Relaxed point defects in TlBa2LiTe3 (Cmce)

Each is one defect in a periodic cell, named by the atoms that it adds and removes. Nearby atoms may have rearranged, and its site needn't be the most stable one. Unless it was free, the lattice is the bulk crystal's, which may come from another functional.

One interstitial H atom (Ba16HLi8Te24Tl8, charge +1), loosely relaxed in r2SCAN+rVV10:
57
Lattice="-10.4234 3.526 0 0 0 13.9912 0 14.1041 0" pbc="T T T"
Li -1.484 10.507 0.008
Li -8.926 14.031 0.015
Te -10.415 8.65 1.538
Te -3.423 9.048 1.649
Te -3.426 2.011 1.66
Te -6.993 5.532 1.662
Te -6.975 12.581 1.658
Te -10.417 15.642 1.669
Ba -3.453 5.579 1.813
Ba -6.948 9.115 1.821
Ba -3.448 12.624 1.828
Ba -6.969 16.154 1.83
Tl -10.418 4.925 1.89
Tl -10.408 11.986 1.967
Tl -10.396 8.819 4.759
Tl -10.422 15.454 5.006
Ba -3.542 2.069 5.142
Ba -6.871 5.617 5.145
Ba -3.452 9.122 5.13
Ba -6.933 12.641 5.136
Te -3.389 5.545 5.307
Te -6.97 9.071 5.324
Te -10.409 12.212 5.34
Te -3.394 12.618 5.33
Te -7.035 16.148 5.329
Te 0 1.755 5.473
H -10.407 6.538 6.651
Li -8.902 3.476 7.025
Li -1.463 7.06 7.046
Li -8.922 10.584 7.039
Li -1.507 14.05 7.03
Te -10.401 8.789 8.517
Te -3.414 1.433 8.642
Te -6.994 4.959 8.637
Te -3.417 8.487 8.63
Te -6.989 12.011 8.645
Te -10.408 15.941 8.644
Ba -3.444 4.903 8.814
Ba -6.947 8.432 8.818
Ba -3.459 11.951 8.841
Ba -6.94 15.486 8.85
Tl -10.414 12.604 9.03
Tl -10.416 5.379 9.298
Tl -10.408 9.099 11.873
Tl -10.422 16.058 11.988
Ba -3.464 1.362 12.145
Ba -6.938 4.904 12.137
Ba -3.445 8.432 12.126
Ba -6.95 11.958 12.141
Te -3.419 4.943 12.295
Te -6.976 8.477 12.295
Te -3.421 12 12.315
Te -10.409 12.426 12.328
Te -6.992 15.529 12.325
Te -10.41 5.299 12.506
Li -1.506 3.542 13.914
Li -8.894 7.074 13.915

One interstitial H atom (Ba16HLi8Te24Tl8, charge -1), loosely relaxed in r2SCAN+rVV10:
57
Lattice="-10.4234 3.526 0 0 0 13.9912 0 14.1041 0" pbc="T T T"
Li -1.44 3.516 0.039
Li -8.873 7.097 0.063
Te -3.324 8.929 1.52
Te -7.099 12.729 1.511
Te -3.441 1.957 1.68
Te -6.967 5.59 1.676
Te -10.383 8.678 1.677
Te -0.07 12.2 1.661
Ba -3.45 5.537 1.857
Ba -6.997 16.204 1.851
Tl -0.013 1.413 2.022
Ba -6.83 9.262 1.962
Tl -10.415 12.01 1.97
Ba -3.62 12.474 1.995
H -5.215 10.862 3.501
Tl -0.034 4.984 5.005
Ba -3.6 9.261 5.018
Ba -6.799 12.483 4.999
Tl -10.383 15.524 5.007
Ba -6.955 5.533 5.137
Ba -3.437 2.098 5.163
Te -3.475 5.616 5.326
Te -0.002 8.697 5.291
Te -6.95 16.051 5.323
Te -10.401 5.161 5.373
Te -7.139 8.928 5.455
Te -3.299 12.72 5.47
Li -1.534 7.118 6.921
Li -8.928 3.487 6.975
Li -8.969 10.621 6.986
Li -1.446 14.146 7.055
Te -3.477 8.569 8.588
Te -6.968 12.045 8.61
Te -3.415 1.519 8.714
Te -6.985 4.984 8.659
Te -0.041 5.492 8.656
Te -10.39 16.032 8.682
Ba -3.471 4.989 8.83
Ba -6.933 15.508 8.796
Ba -7.006 8.48 8.886
Tl -0.016 9.143 8.944
Ba -3.438 12.02 8.859
Tl -10.415 5.639 9.009
Tl -10.417 9.162 12.014
Tl -0.011 12.703 11.998
Ba -3.451 8.467 12.075
Ba -6.994 12.027 12.098
Ba -3.442 1.41 12.199
Ba -6.947 4.989 12.155
Te -3.418 4.982 12.331
Te -0.008 9.015 12.269
Te -6.986 15.621 12.294
Te -10.388 5.478 12.358
Te -6.97 8.567 12.372
Te -3.474 12.051 12.362
Li -1.503 10.594 13.96
Li -8.991 14.158 13.95
